Relaxed surfaces of LiIrZn3Pt3 (R-3m)

Miller indices refer to the conventional cell with roughly a = 8.5 Å, c = 5.2 Å. A slab's termination, or an adsorbate's site, needn't be the most stable one. Unless it was free, the lattice is the bulk crystal's, which may come from another functional.

A (10-11) slab (2 Ir, 2 Li, 6 Pt and 6 Zn atoms), relaxed in RPBE with the first 8 atoms held:
16
Lattice="5.2933 0 0 -1.7524 4.9948 0 0 0 20.8304" pbc="T T F"
Zn 3.565 1.277 5.771
Zn 0.025 3.787 5.771
Pt 0.931 1.313 5.98
Ir 2.67 3.767 6.043
Zn 0.018 0.026 8.08
Pt 2.665 0.026 8.08
Pt -0.858 2.523 8.08
Li 1.789 2.523 8.08
Zn 3.514 1.279 10.194
Zn 0.043 3.74 10.194
Ir 0.875 1.234 10.286
Pt 2.686 3.789 10.302
Pt 2.63 0.012 12.294
Pt -0.859 2.486 12.294
Zn 1.769 2.495 12.516
Li 0.007 0.01 12.694

A (10-11) slab with C added as an adsorbate (1 C, 2 Ir, 2 Li, 6 Pt and 6 Zn atoms), relaxed in RPBE with the first 8 atoms held:
17
Lattice="5.2933 0 0 -1.7524 4.9948 0 0 0 20.8304" pbc="T T F"
Li 0.006 0.008 5.691
Zn 1.773 2.501 5.814
Pt 2.631 0.015 6.001
Pt -0.856 2.488 6.001
Ir 0.894 1.261 8.08
Zn 3.541 1.261 8.08
Zn 0.018 3.759 8.08
Pt 2.665 3.759 8.08
Zn 0.112 0.164 10.213
Li 1.681 2.376 10.309
Pt 4.313 2.573 10.281
Pt 0.995 4.927 10.281
Ir 2.72 3.842 12.31
Zn 3.448 1.234 12.533
Zn 0.019 3.667 12.533
Pt 0.726 1.029 12.941
C 1.822 2.576 13.258

A (10-11) slab with C added as an adsorbate (1 C, 2 Ir, 2 Li, 6 Pt and 6 Zn atoms), relaxed in RPBE with the first 8 atoms held:
17
Lattice="5.2933 0 0 -1.7524 4.9948 0 0 0 20.8304" pbc="T T F"
Li 0.006 0.008 5.691
Zn 1.773 2.501 5.814
Pt 2.631 0.015 6.001
Pt -0.856 2.488 6.001
Ir 0.894 1.261 8.08
Zn 3.541 1.261 8.08
Zn 0.018 3.759 8.08
Pt 2.665 3.759 8.08
Zn 0.1 0.134 10.225
Li 1.692 2.379 10.254
Pt 4.348 2.589 10.286
Pt 1.011 4.954 10.287
Ir 2.689 3.787 12.334
Zn 3.64 1.366 12.525
Zn 0.089 3.884 12.526
C 0.056 0.075 13.245
Pt 1.157 1.626 13.217

A (10-11) slab (2 Ir, 2 Li, 6 Pt and 6 Zn atoms), relaxed in RPBE with the first 8 atoms held:
16
Lattice="5.2933 0 0 -1.7524 4.9948 0 0 0 20.8304" pbc="T T F"
Li 0.006 0.008 5.691
Zn 1.773 2.501 5.814
Pt 2.631 0.015 6.001
Pt -0.856 2.488 6.001
Ir 0.894 1.261 8.08
Zn 3.541 1.261 8.08
Zn 0.018 3.759 8.08
Pt 2.665 3.759 8.08
Zn 0.041 0.058 10.221
Li 1.771 2.498 10.182
Pt 2.679 0.012 10.267
Pt -0.875 2.532 10.267
Pt 0.952 1.345 12.334
Ir 2.664 3.76 12.25
Zn 3.586 1.271 12.564
Zn 0.01 3.807 12.564
